Relaxed structures from a DFT study of a regular Hf-O bond near the interface of orthorhombic Hf0.5Zr0.5O2(100) on amorphous SiO2

They can include metastable forms and reference structures, such as a clean host or a free molecule. Learned potentials proposed many of the starting structures, and made any amorphous part.

A reaction's end (H2Hf25O175Si37Zr25), relaxed in r2SCAN:
264
Lattice="11.3069 0 0 0.0483 11.343 0 0 0 25.8547" pbc="T T T"
O 9.685 7.99 -0.001
O 11.181 10.272 0.032
O 6.728 1.067 0.155
O 2.876 6.006 0.154
O 4.945 7.648 0.22
O 7.264 8.842 0.245
O 9.304 1.881 0.273
O 0.345 6.783 0.306
O 4.875 4.117 0.393
O 2.441 10.918 0.364
Zr 9.11 4.123 0.941
Hf 1.092 4.976 0.945
Zr 2.417 1.843 0.953
Hf 3.554 9.299 1.051
Zr 11.292 8.607 1.188
Zr 4.643 5.838 1.294
Zr 6.831 10.693 1.271
Hf 10.461 0.614 1.435
Hf 5.907 2.779 1.355
Hf 8.228 7.4 1.394
O 8.796 10.743 1.735
O 4.249 1.596 1.771
O 10.916 3.686 1.818
O 6.596 6.197 1.848
O 1.863 8.446 1.869
O 7.686 3.322 2.422
O 2.026 3.415 2.436
O 5.312 10.087 2.397
O 0.936 1.092 2.457
O 8.897 5.612 2.575
O 9.908 7.93 2.555
O 6.481 1.024 2.742
O 3.2 5.588 2.659
O 4.161 7.918 2.65
O 11.036 10.239 2.683
O 0.698 6.13 2.925
O 5.285 4.037 2.995
O 7.481 8.683 2.954
O 3.007 10.729 3.023
O 9.783 1.623 3.104
Zr 4.593 0.513 3.619
Zr 0.26 2.859 3.617
Zr 7.061 5.122 3.648
Zr 2.423 7.336 3.618
Zr 9.268 9.703 3.722
Hf 7.946 1.82 4.019
Hf 3.428 4.087 4.021
Hf 10.306 6.307 4.012
Hf 5.648 8.597 3.957
Hf 1.255 10.89 3.982
O 3.494 1.996 4.451
O 10.329 4.246 4.506
O 5.82 6.538 4.459
O 1.24 8.8 4.491
O 8.09 11.107 4.521
O 0.506 1.291 5.031
O 5.065 10.345 5.031
O 7.293 3.564 5.057
O 2.753 5.823 5.124
O 9.57 8.099 5.053
O 1.678 3.565 5.231
O 8.469 5.837 5.214
O 6.183 1.304 5.337
O 3.94 8.093 5.256
O 10.714 10.391 5.272
O 4.685 4.26 5.713
O 0.185 6.528 5.713
O 6.962 8.819 5.665
O 2.476 11.09 5.713
O 9.166 2.023 5.754
Zr 2.308 1.812 6.291
Zr 9.108 4.091 6.3
Zr 4.575 6.358 6.285
Zr 0.077 8.639 6.275
Zr 6.854 10.898 6.293
Hf 10.366 0.642 6.615
Hf 8.123 7.436 6.59
Hf 3.652 9.689 6.616
Hf 5.858 2.889 6.667
Hf 1.367 5.146 6.663
O 6.431 6.24 7.105
O 1.931 8.568 7.126
O 4.14 1.747 7.186
O 10.954 3.982 7.157
O 8.68 10.846 7.172
O 0.828 1.14 7.602
O 9.89 7.966 7.641
O 7.626 3.445 7.721
O 3.15 5.668 7.702
O 5.405 10.248 7.67
O 8.784 5.701 7.84
O 11.035 10.228 7.831
O 1.999 3.406 7.943
O 4.286 7.988 7.861
O 6.529 1.172 7.988
O 0.752 6.278 8.343
O 7.509 8.578 8.316
O 9.766 1.768 8.421
O 5.239 3.969 8.426
O 3.064 10.83 8.374
Zr 6.948 5.238 8.918
Zr 2.512 7.446 8.893
Zr 9.212 9.749 8.895
Zr 4.746 0.658 8.976
Zr 0.177 2.905 8.956
Hf 1.218 10.842 9.148
Hf 10.209 6.443 9.186
Hf 5.698 8.733 9.296
Hf 7.935 1.948 9.357
Hf 3.426 4.069 9.362
O 1.207 8.785 9.649
O 5.72 6.64 9.705
O 10.308 4.38 9.815
O 3.533 1.993 9.995
O 8.29 11.3 9.978
O 0.622 1.232 10.116
O 9.599 8.169 10.237
O 2.737 5.847 10.273
O 5.134 10.485 10.285
O 7.301 3.72 10.416
O 8.398 5.994 10.403
O 10.71 10.4 10.368
O 3.88 8.229 10.532
O 6.193 1.474 10.646
O 1.602 3.567 10.632
O 7.031 8.995 10.921
O 11.327 6.572 11.017
O 9.172 2.236 11.144
O 4.671 4.322 11.066
O 2.26 10.865 11.115
Zr 0.128 8.69 11.448
Zr 2.178 1.572 11.516
Zr 9.046 4.311 11.501
Zr 4.504 6.442 11.481
Hf 10.004 0.445 11.668
Zr 6.757 10.983 11.698
Hf 1.251 5.294 11.857
Hf 8.203 7.584 11.86
Hf 5.915 3.076 12.117
O 6.38 6.473 12.258
O 1.825 8.288 12.316
Hf 3.374 9.523 12.296
O 10.875 4.02 12.513
O 0.274 1.507 12.62
O 8.476 11.164 12.612
O 3.019 5.848 12.858
O 9.891 8.217 12.886
O 3.465 0.999 12.979
O 8.808 5.844 12.993
O 10.983 10.369 12.954
O 4.596 7.839 13.104
O 5.183 10.416 13.137
O 6.089 1.303 13.159
O 7.455 3.855 13.227
O 1.902 3.301 13.272
Si 0.286 2.902 13.414
O 7.323 8.394 13.505
O 4.538 3.435 13.595
Si 6.071 7.42 13.75
Si 4.794 0.543 13.794
O 0.796 5.875 13.783
Si 10.336 9.315 14.014
Si 7.824 5.205 14.138
O 2.784 9.849 14.231
Si 2.272 6.137 14.34
Si 3.164 3.525 14.393
O 6.55 6.093 14.655
O 0.304 8.758 14.826
O 11.053 2.711 14.876
H 4.874 8.998 15.142
O 9.203 9.626 15.134
O 2.882 4.896 15.194
O 2.523 7.45 15.225
Si 1.873 8.941 15.194
O 4.757 0.671 15.43
O 5.516 8.301 15.364
O 2.854 2.355 15.48
O 8.728 4.981 15.466
H 6.257 8.714 15.842
O 0.354 0.293 15.971
Si 11.073 1.777 16.191
Si 4.089 1.837 16.38
O 9.521 7.359 16.446
O 5.049 3.153 16.546
O 9.517 1.59 16.591
Si 9.22 8.946 16.616
Si 9.422 5.763 16.71
O 1.773 9.554 16.716
O 10.824 5.022 17.054
Si 0.536 10.504 17.151
O 0.558 2.632 17.313
O 7.496 3.072 17.325
O 7.736 9.124 17.358
O 10.43 9.697 17.408
Si 6.035 3.575 17.757
O 3.661 1.398 17.887
Si 8.71 2.177 17.856
Si 11.102 3.815 18.116
O 8.632 5.56 18.091
O 6.09 5.151 18.156
O 0.789 0.008 18.499
O 8.104 0.936 18.68
O 9.747 3.103 18.7
Si 7.08 8.901 18.877
Si 7.343 5.797 18.997
O 5.564 2.733 19.054
O 5.472 9.056 19.172
O 0.687 4.329 19.333
O 7.33 7.374 19.276
Si 4.248 1.844 19.354
O 1.3 6.904 19.685
O 7.832 9.937 19.853
Si 8.459 0.054 19.98
Si 0.324 10.955 19.981
O 4.7 0.522 20.141
O 0.578 9.379 20.056
O 10.078 11.247 20.14
O 3.297 2.658 20.402
O 7.484 5.059 20.419
Si 1.177 5.438 20.369
O 3.103 8.733 20.423
Si 1.565 8.238 20.571
Si 4.71 8.79 20.611
O 2.643 5.101 20.927
O 1.017 0.445 21.129
O 5.091 4.361 21.199
O 7.939 0.84 21.264
O 5.218 7.436 21.343
Si 3.579 3.908 21.435
Si 4.693 0.154 21.725
Si 6.595 4.609 21.691
O 0.188 5.529 21.652
O 5.108 9.933 21.693
O 1.075 7.948 22.093
O 7.235 3.244 22.245
O 3.266 0.378 22.386
Si 7.23 1.65 22.432
Si 1.699 0.649 22.564
O 5.728 1.071 22.56
O 6.515 5.758 22.833
Si 0.459 6.624 22.825
Si 5.479 7.008 22.891
O 3.391 3.674 23.033
O 1.413 2.135 23.141
O 4.097 6.667 23.642
O 10.406 6.776 23.676
O 6.181 8.209 23.744
O 1.21 10.925 23.67
O 8.088 1.389 23.782
O 1.623 6.204 23.847
Si 2.518 2.852 24.132
Si 2.834 6.939 24.657
O 3.314 1.731 24.962
O 2.668 8.472 25.145
Si 5.882 8.675 25.247
Si 7.924 1.902 25.281
Si 10.193 6.447 25.266
Si 1.131 11.103 25.26
O 1.873 3.587 25.481
O 10.687 4.799 25.516
O 7.434 3.407 25.631
O 5.208 10.102 25.621
O 0.589 1.23 25.78
O 8.641 5.902 25.808

A reaction's end (H2Hf25O175Si37Zr25), relaxed in r2SCAN:
264
Lattice="11.3069 0 0 0.0483 11.343 0 0 0 25.8547" pbc="T T T"
O 11.175 10.279 0.021
O 6.716 1.076 0.151
O 2.867 6.012 0.165
O 4.933 7.654 0.229
O 7.251 8.847 0.246
O 9.292 1.892 0.278
O 0.329 6.786 0.312
O 4.863 4.121 0.392
O 2.433 10.923 0.369
Zr 2.408 1.85 0.949
Zr 9.098 4.132 0.936
Hf 1.079 4.976 0.929
Hf 3.544 9.305 1.057
Zr 11.282 8.617 1.182
Zr 4.634 5.84 1.298
Zr 6.819 10.701 1.266
Hf 10.452 0.62 1.428
Hf 5.897 2.785 1.352
Hf 8.219 7.409 1.392
O 8.784 10.747 1.73
O 4.239 1.602 1.77
O 10.904 3.694 1.811
O 6.587 6.202 1.845
O 1.85 8.45 1.868
O 7.675 3.331 2.419
O 2.015 3.426 2.427
O 5.306 10.094 2.4
O 0.925 1.101 2.45
O 8.886 5.62 2.571
O 9.899 7.938 2.551
O 6.47 1.032 2.736
O 3.197 5.598 2.667
O 4.144 7.933 2.665
O 11.026 10.246 2.677
O 0.69 6.135 2.928
O 5.274 4.043 2.993
O 7.469 8.682 2.961
O 2.998 10.735 3.021
O 9.772 1.628 3.099
Zr 4.585 0.519 3.618
Zr 0.247 2.867 3.61
Zr 7.049 5.131 3.643
Zr 2.404 7.339 3.618
Zr 9.255 9.71 3.718
Hf 7.934 1.826 4.012
Hf 3.415 4.093 4.018
Hf 10.293 6.315 4.006
Hf 5.635 8.603 3.966
Hf 1.244 10.898 3.977
O 3.478 2.001 4.446
O 10.311 4.253 4.498
O 5.807 6.543 4.459
O 1.23 8.807 4.489
O 8.075 11.113 4.519
O 0.492 1.298 5.022
O 5.046 10.352 5.036
O 7.279 3.573 5.053
O 2.739 5.831 5.127
O 9.554 8.106 5.05
O 1.664 3.572 5.224
O 8.453 5.848 5.211
O 6.166 1.313 5.327
O 3.942 8.094 5.286
O 10.701 10.396 5.263
O 9.148 2.031 5.748
O 4.672 4.271 5.711
O 0.169 6.534 5.711
O 6.945 8.827 5.677
O 2.459 11.094 5.713
Zr 2.295 1.817 6.282
Zr 9.091 4.104 6.292
Zr 4.564 6.357 6.293
Zr 0.064 8.644 6.27
Zr 6.831 10.906 6.293
Hf 10.339 0.644 6.6
Hf 8.106 7.444 6.591
Hf 3.628 9.693 6.632
Hf 5.851 2.898 6.659
Hf 1.356 5.155 6.656
O 10.939 3.993 7.143
O 6.418 6.252 7.103
O 1.909 8.567 7.125
O 4.128 1.759 7.173
O 8.658 10.842 7.166
O 0.802 1.148 7.588
O 9.873 7.973 7.641
O 7.616 3.452 7.718
O 3.14 5.673 7.702
O 5.389 10.252 7.683
O 8.773 5.708 7.832
O 11.009 10.231 7.821
O 1.986 3.416 7.935
O 4.233 8.021 7.931
O 6.513 1.181 7.973
O 0.747 6.288 8.342
O 9.748 1.769 8.408
O 5.234 3.977 8.421
O 7.485 8.569 8.351
O 3.037 10.86 8.364
Zr 0.157 2.921 8.932
Zr 6.94 5.249 8.925
Zr 2.476 7.432 8.925
Zr 9.19 9.743 8.898
Zr 4.728 0.67 8.96
Hf 1.179 10.877 9.116
Hf 10.183 6.463 9.186
Hf 7.92 1.947 9.344
Hf 3.424 4.095 9.345
Hf 5.674 8.724 9.338
O 1.221 8.82 9.649
O 5.671 6.63 9.668
O 10.318 4.39 9.809
O 3.509 2.004 9.967
O 8.235 11.281 9.961
O 0.599 1.27 10.107
O 9.574 8.173 10.243
O 2.756 5.859 10.284
O 5.07 10.504 10.301
O 7.298 3.719 10.411
O 8.425 5.989 10.384
O 10.691 10.417 10.362
O 6.176 1.489 10.633
O 1.598 3.591 10.619
O 3.989 8.228 10.731
O 0.041 6.592 10.997
O 6.975 8.975 11.002
O 9.166 2.221 11.122
O 4.646 4.281 11.072
O 2.193 10.93 11.053
Zr 0.097 8.7 11.448
Zr 2.159 1.637 11.486
Zr 9.05 4.3 11.483
Zr 4.625 6.372 11.574
Hf 9.997 0.445 11.684
Zr 6.744 10.997 11.681
Hf 1.252 5.305 11.827
Hf 8.109 7.522 11.919
Hf 5.935 3.073 12.121
O 6.458 6.256 12.11
Hf 3.325 9.695 12.156
O 1.834 8.373 12.269
O 10.886 4.006 12.496
O 0.268 1.501 12.627
O 8.457 11.167 12.609
O 3.454 0.899 12.908
O 2.997 5.883 12.856
O 9.866 8.204 12.889
O 8.853 5.795 12.994
O 10.963 10.357 12.957
O 6.05 1.272 13.136
O 5.19 10.349 13.101
O 7.524 3.774 13.246
O 1.909 3.284 13.259
Si 0.283 2.898 13.418
O 4.772 7.605 13.534
O 4.532 3.422 13.586
O 7.343 8.252 13.644
Si 4.774 0.472 13.77
O 0.758 5.867 13.774
Si 10.336 9.286 14.019
Si 7.915 5.119 14.149
O 2.794 9.873 14.136
H 4.02 7.692 14.161
Si 2.227 6.103 14.326
Si 3.163 3.508 14.391
Si 6.204 7.489 14.433
O 6.628 5.934 14.721
O 0.34 8.733 14.79
O 11.076 2.712 14.89
O 2.592 7.47 15.107
Si 1.909 8.973 15.114
O 2.853 4.881 15.188
O 9.245 9.623 15.166
O 4.741 0.637 15.401
O 2.857 2.334 15.466
O 8.861 4.934 15.455
O 5.786 8.074 15.888
O 0.409 0.301 15.978
H 5.671 9.024 15.962
Si 11.094 1.769 16.205
Si 4.099 1.812 16.36
O 5.059 3.129 16.52
O 9.554 7.352 16.45
O 9.54 1.559 16.602
O 1.865 9.562 16.641
Si 9.47 5.757 16.72
Si 9.289 8.948 16.656
O 10.871 5.037 17.114
Si 0.634 10.493 17.134
O 0.566 2.622 17.336
O 7.505 3.057 17.291
O 10.557 9.659 17.393
O 7.896 9.2 17.487
Si 6.046 3.564 17.732
Si 8.707 2.158 17.849
O 3.671 1.381 17.867
Si 11.108 3.799 18.148
O 6.095 5.137 18.138
O 8.628 5.55 18.067
O 0.97 11.298 18.499
O 8.072 0.934 18.68
O 9.737 3.092 18.696
Si 7.133 8.915 18.921
O 5.572 2.721 19.029
Si 7.345 5.798 18.979
O 5.513 9.067 19.186
Si 4.256 1.834 19.334
O 7.348 7.37 19.287
O 0.685 4.285 19.382
O 1.292 6.881 19.688
Si 8.484 0.062 19.976
O 7.828 9.953 19.955
Si 0.361 10.936 19.955
O 10.114 11.263 20.006
O 4.702 0.511 20.121
O 0.567 9.356 20.081
O 3.306 2.655 20.378
O 7.485 5.053 20.401
Si 1.179 5.42 20.387
O 3.108 8.719 20.38
Si 1.575 8.22 20.565
Si 4.715 8.788 20.596
O 2.651 5.095 20.936
O 1.012 0.428 21.13
O 5.1 4.346 21.188
O 8.06 0.889 21.273
O 5.206 7.433 21.342
Si 3.589 3.896 21.424
Si 4.701 0.153 21.706
Si 6.602 4.61 21.679
O 0.193 5.52 21.671
O 5.076 9.926 21.698
O 1.117 7.928 22.098
O 7.248 3.254 22.25
O 3.283 0.419 22.375
Si 7.27 1.658 22.417
O 5.777 1.051 22.508
Si 1.708 0.651 22.556
O 6.511 5.76 22.821
Si 0.468 6.622 22.834
Si 5.472 7.007 22.888
O 3.401 3.657 23.022
O 1.407 2.135 23.133
O 4.094 6.662 23.649
O 10.411 6.795 23.675
O 6.17 8.207 23.747
O 1.233 10.926 23.667
O 8.093 1.394 23.788
O 1.618 6.194 23.868
Si 2.516 2.851 24.122
Si 2.832 6.941 24.664
O 3.305 1.731 24.961
O 2.661 8.474 25.148
Si 5.869 8.677 25.248
Si 7.915 1.911 25.281
Si 10.183 6.457 25.262
Si 1.13 11.109 25.254
O 1.868 3.592 25.468
O 10.673 4.805 25.505
O 7.423 3.416 25.63
O 5.196 10.106 25.622
O 0.581 1.235 25.773
O 8.631 5.912 25.804
O 9.674 8.001 25.851

A reaction's end (H2Hf25O175Si37Zr25), relaxed in r2SCAN:
264
Lattice="11.3069 0 0 0.0483 11.343 0 0 0 25.8547" pbc="T T T"
O 9.672 7.99 0.007
O 11.174 10.263 0.023
O 6.705 1.074 0.139
O 2.866 6.006 0.157
O 4.946 7.638 0.221
O 7.255 8.839 0.249
O 9.285 1.883 0.275
O 0.332 6.779 0.309
O 4.86 4.119 0.388
O 2.429 10.912 0.374
Zr 9.095 4.123 0.937
Hf 1.082 4.968 0.929
Zr 2.4 1.839 0.951
Hf 3.55 9.296 1.048
Zr 11.279 8.604 1.19
Hf 5.891 2.781 1.344
Zr 4.629 5.837 1.299
Zr 6.813 10.7 1.255
Hf 10.445 0.608 1.423
Hf 8.214 7.4 1.399
O 8.777 10.736 1.725
O 4.233 1.602 1.772
O 10.899 3.686 1.809
O 6.58 6.197 1.857
O 1.855 8.441 1.859
O 0.917 1.091 2.448
O 7.665 3.327 2.419
O 2.005 3.416 2.424
O 5.305 10.087 2.395
O 8.877 5.611 2.579
O 4.154 7.909 2.643
O 9.893 7.93 2.558
O 6.469 1.023 2.714
O 3.18 5.588 2.659
O 11.019 10.237 2.67
O 0.676 6.127 2.927
O 5.265 4.04 2.991
O 7.465 8.667 2.967
O 2.997 10.723 3.019
O 9.762 1.619 3.091
Zr 4.585 0.519 3.611
Zr 0.235 2.858 3.607
Zr 7.042 5.123 3.647
Zr 2.406 7.335 3.61
Zr 9.249 9.701 3.715
Hf 7.921 1.821 3.999
Hf 3.402 4.083 4.014
Hf 10.285 6.306 4.011
Hf 5.63 8.595 3.957
Hf 1.242 10.887 3.968
O 3.459 1.99 4.437
O 10.293 4.241 4.498
O 5.806 6.534 4.48
O 1.208 8.793 4.475
O 8.057 11.106 4.508
O 0.48 1.285 5.015
O 5.046 10.344 5.033
O 7.265 3.564 5.06
O 2.727 5.821 5.124
O 9.538 8.098 5.055
O 1.649 3.561 5.217
O 8.438 5.835 5.235
O 3.907 8.091 5.231
O 10.689 10.385 5.245
O 6.127 1.316 5.278
O 9.124 2.019 5.733
O 4.653 4.255 5.71
O 0.159 6.526 5.708
O 6.921 8.807 5.685
O 2.459 11.081 5.698
Zr 2.283 1.802 6.274
Zr 9.076 4.085 6.294
Zr 4.544 6.362 6.273
Zr 0.047 8.637 6.253
Zr 6.823 10.916 6.274
Hf 10.327 0.634 6.59
Hf 5.835 2.885 6.646
Hf 8.079 7.437 6.61
Hf 3.643 9.684 6.61
Hf 1.338 5.139 6.653
O 10.917 3.98 7.13
O 1.919 8.557 7.098
O 8.653 10.805 7.141
O 4.12 1.754 7.175
O 6.387 6.234 7.167
O 0.796 1.126 7.571
O 9.861 7.959 7.633
O 7.591 3.456 7.748
O 3.119 5.656 7.703
O 5.395 10.241 7.695
O 4.314 7.952 7.818
O 11.005 10.218 7.794
O 6.533 1.157 7.865
O 1.947 3.395 7.921
O 8.75 5.698 7.87
O 0.711 6.26 8.331
O 3.034 10.801 8.341
O 9.723 1.76 8.354
O 5.215 3.984 8.437
O 7.475 8.547 8.369
Zr 2.479 7.457 8.845
Zr 4.753 0.639 8.943
Zr 0.113 2.892 8.919
Zr 6.925 5.23 8.933
Zr 9.193 9.736 8.874
Hf 1.186 10.847 9.104
Hf 10.19 6.465 9.18
Hf 7.868 1.946 9.331
Hf 3.384 4.032 9.331
Hf 5.637 8.715 9.35
O 1.131 8.774 9.608
O 10.298 4.407 9.791
O 3.46 1.963 9.909
O 5.803 6.638 9.949
O 8.297 11.287 9.953
O 0.567 1.244 10.069
O 9.567 8.177 10.241
O 2.677 5.829 10.282
O 3.782 8.177 10.332
O 5.032 10.439 10.331
O 10.69 10.399 10.344
O 6.159 1.369 10.404
O 8.367 6.01 10.449
O 7.226 3.736 10.5
O 1.551 3.56 10.621
O 9.197 2.232 11.005
O 11.309 6.596 11.018
O 6.991 8.991 11.049
O 2.176 10.912 11.026
O 4.537 4.269 11.074
Zr 2.134 1.604 11.443
Zr 9.043 4.267 11.45
Zr 0.132 8.716 11.43
Zr 4.342 6.446 11.453
Hf 9.949 0.442 11.621
Zr 6.708 11.085 11.623
Hf 1.188 5.287 11.844
Hf 8.21 7.564 11.875
O 1.85 8.423 12.272
Hf 3.328 9.773 12.323
Hf 5.865 3.517 12.401
O 10.848 4.005 12.513
O 0.235 1.497 12.573
O 8.411 11.226 12.597
O 4.584 8.12 12.725
O 5.812 5.65 12.828
O 3.405 0.893 12.906
O 8.836 5.809 12.946
O 2.926 5.917 12.893
O 9.798 8.266 12.881
O 10.921 10.392 12.931
O 5.979 1.536 12.979
H 5.468 8.433 13.013
O 5.276 10.542 13.153
O 1.855 3.302 13.281
O 7.848 3.644 13.325
Si 0.249 2.866 13.394
O 7.028 7.789 13.521
Si 4.806 0.679 13.731
O 0.668 5.972 13.733
O 4.415 3.471 13.777
Si 10.278 9.359 14.006
Si 8.354 4.929 14.242
Si 6.177 6.582 14.179
O 2.697 9.98 14.216
Si 2.124 6.193 14.336
Si 3 3.568 14.499
O 0.261 8.807 14.793
O 11.057 2.689 14.865
O 7.107 5.571 15.032
H 4.297 7.507 15.116
O 9.129 9.605 15.117
O 2.63 4.944 15.242
O 2.468 7.536 15.15
Si 1.822 9.036 15.164
O 5.065 6.946 15.261
O 4.771 0.839 15.355
O 9.449 4.885 15.426
O 2.754 2.384 15.57
O 0.354 0.336 15.985
Si 11.061 1.812 16.212
Si 4.066 1.899 16.387
O 9.625 7.388 16.461
O 9.508 1.627 16.603
O 4.982 3.24 16.58
Si 9.211 8.957 16.622
O 1.744 9.583 16.703
Si 9.643 5.803 16.772
Si 0.524 10.544 17.157
O 0.534 2.684 17.324
O 7.474 3.09 17.292
O 11.007 5.205 17.408
O 7.779 9.116 17.402
O 10.414 9.755 17.378
Si 6.022 3.611 17.761
O 3.684 1.395 17.884
Si 8.693 2.216 17.862
O 8.572 5.546 17.934
Si 11.146 3.817 18.247
O 6.07 5.17 18.198
O 0.791 0.029 18.511
O 8.114 0.969 18.695
O 9.724 3.152 18.712
Si 7.087 8.884 18.879
O 5.595 2.721 19.046
Si 7.376 5.801 18.962
O 5.473 8.984 19.167
Si 4.28 1.835 19.35
O 7.404 7.367 19.299
O 0.746 4.144 19.52
O 1.283 6.812 19.705
O 7.77 9.964 19.866
Si 8.459 0.048 19.972
O 0.606 9.331 19.979
Si 0.326 10.909 19.974
O 4.721 0.501 20.122
O 10.073 11.168 20.114
O 3.341 2.654 20.407
O 7.543 5.038 20.38
Si 1.202 5.367 20.446
O 3.1 8.655 20.405
Si 1.556 8.18 20.542
Si 4.706 8.74 20.599
O 2.682 5.099 21.002
O 1.003 0.383 21.143
O 5.134 4.359 21.189
O 8.004 0.847 21.273
O 5.223 7.401 21.348
Si 3.632 3.892 21.451
Si 4.705 0.127 21.703
Si 6.647 4.607 21.658
O 0.197 5.492 21.711
O 5.083 9.899 21.675
O 1.04 7.945 22.067
O 7.261 3.236 22.228
O 3.281 0.374 22.365
Si 7.251 1.643 22.418
O 5.756 1.038 22.528
Si 1.713 0.628 22.558
O 6.563 5.752 22.81
Si 0.453 6.632 22.838
Si 5.501 6.98 22.892
O 3.45 3.632 23.046
O 1.434 2.121 23.124
O 4.126 6.63 23.658
O 10.399 6.792 23.686
O 6.188 8.192 23.745
O 1.232 10.912 23.674
O 8.088 1.388 23.783
O 1.63 6.23 23.85
Si 2.535 2.833 24.126
Si 2.854 6.937 24.656
O 3.308 1.709 24.972
O 2.692 8.472 25.136
Si 5.878 8.664 25.243
Si 7.91 1.907 25.275
Si 10.18 6.449 25.27
Si 1.127 11.096 25.259
O 1.873 3.581 25.465
O 10.672 4.798 25.508
O 7.421 3.411 25.627
O 5.202 10.094 25.613
O 0.575 1.223 25.772
O 8.628 5.903 25.812
